Relaxed structures: InOCl on GeSe

In the stack, the two sheets are strained by up to about 3% to share a cell.

The stack (Cl14Ge12In14O14Se12), relaxed in r2SCAN+rVV10:
66
Lattice="9.0307 0 0 0.2219 11.3514 0 0 0 25.5404" pbc="T T F"
Ge 2.561 1.906 6.995
Ge 7.073 1.905 7.006
Ge 2.636 5.689 6.99
Ge 7.149 5.688 7.001
Ge 2.708 9.473 7.002
Ge 7.222 9.474 7.01
Se 4.328 3.769 7.116
Se 8.842 3.768 7.129
Se 4.402 7.555 7.11
Se 8.914 7.554 7.124
Se 4.476 11.336 7.084
Se 8.99 11.336 7.116
Se 2.041 1.88 9.468
Se 6.544 1.874 9.482
Se 2.109 5.669 9.456
Se 6.621 5.656 9.471
Se 2.182 9.45 9.485
Se 6.696 9.445 9.491
Ge 0.265 0.02 9.591
Ge 4.767 0.011 9.558
Ge 0.343 3.8 9.601
Ge 4.847 3.797 9.593
Ge 0.414 7.585 9.598
Ge 4.927 7.578 9.586
Cl 4.831 0.175 12.95
Cl 0.978 1.788 12.942
Cl 6.188 3.417 12.938
Cl 2.34 5.027 12.946
Cl 7.529 6.662 12.936
Cl 3.685 8.28 12.943
Cl 8.889 9.895 12.933
In 0.309 0.167 14.754
In 5.504 1.796 14.76
In 1.662 3.413 14.758
In 6.855 5.039 14.754
In 3.015 6.657 14.757
In 8.208 8.277 14.751
In 4.37 9.896 14.76
O 7.422 0.981 15.35
O 3.582 2.602 15.35
O 8.774 4.225 15.35
O 4.935 5.845 15.349
O 1.097 7.468 15.348
O 6.29 9.089 15.347
O 2.451 10.709 15.349
O 4.824 0.17 16.12
O 0.986 1.791 16.117
O 6.179 3.415 16.117
O 2.34 5.035 16.121
O 7.532 6.657 16.117
O 3.694 8.277 16.121
O 8.884 9.899 16.114
In 2.903 0.981 16.712
In 8.098 2.603 16.713
In 4.259 4.223 16.713
In 0.421 5.846 16.711
In 5.614 7.467 16.71
In 1.773 9.089 16.711
In 6.966 10.712 16.71
Cl 7.422 0.982 18.524
Cl 3.58 2.601 18.524
Cl 8.778 4.225 18.524
Cl 4.935 5.844 18.522
Cl 1.097 7.468 18.523
Cl 6.289 9.09 18.522
Cl 2.449 10.709 18.523
